Relaxed crystal structures

LiSm2FeO6 (P21/c), relaxed in r2SCAN:
{"group": "P2_1/n", "cell": {"a": 5.283, "b": 5.506, "c": 7.498, "beta": 89.87}, "sites": [["Sm", "4e", 0.9871, 0.0618, 0.249], ["Fe", "2b", 0.5, 0, 0], ["Li", "2c", 0, 0.5, 0], ["O", "4e", 0.0798, 0.4811, 0.2618], ["O", "4e", 0.6886, 0.2792, 0.0437], ["O", "4e", 0.2183, 0.1899, 0.9594]]}

HoFeO3 (Pnma), relaxed in r2SCAN:
{"group": "Pnma", "cell": {"a": 5.581, "b": 7.584, "c": 5.237}, "sites": [["Ho", "4c", 0.0708, 0.25, 0.48], ["Fe", "4a", 0, 0, 0], ["O", "4c", 0.4587, 0.25, 0.6151], ["O", "8d", 0.1945, 0.5589, 0.6917]]}

NaNdFeWO6 (P21), relaxed in r2SCAN:
{"group": "P2_1", "cell": {"a": 5.459, "b": 5.503, "c": 7.93, "beta": 90.45}, "sites": [["Na", "2a", 0.2519, 0, 0.4997], ["Nd", "2a", 0.2601, 0.0695, 0.0003], ["Fe", "2a", 0.2501, 0.5321, 0.259], ["W", "2a", 0.2401, 0.5251, 0.7334], ["O", "2a", 0.045, 0.216, 0.2772], ["O", "2a", 0.0678, 0.2309, 0.7164], ["O", "2a", 0.1665, 0.503, 0.9909], ["O", "2a", 0.3207, 0.5535, 0.511], ["O", "2a", 0.4513, 0.7923, 0.8035], ["O", "2a", 0.472, 0.8137, 0.1994]]}

Ba3Fe3TaSi2O14 (P321), relaxed in r2SCAN:
{"group": "P321", "cell": {"a": 8.581, "c": 5.239}, "sites": [["Ba", "3e", 0.4321, 0, 0], ["Fe", "3f", 0.7471, 0, 0.5], ["Ta", "1a", 0, 0, 0], ["Si", "2d", "1/3", "2/3", 0.5222], ["O", "2d", "1/3", "2/3", 0.2174], ["O", "6g", 0.1031, 0.2163, 0.2231], ["O", "6g", 0.1773, 0.7022, 0.6467]]}
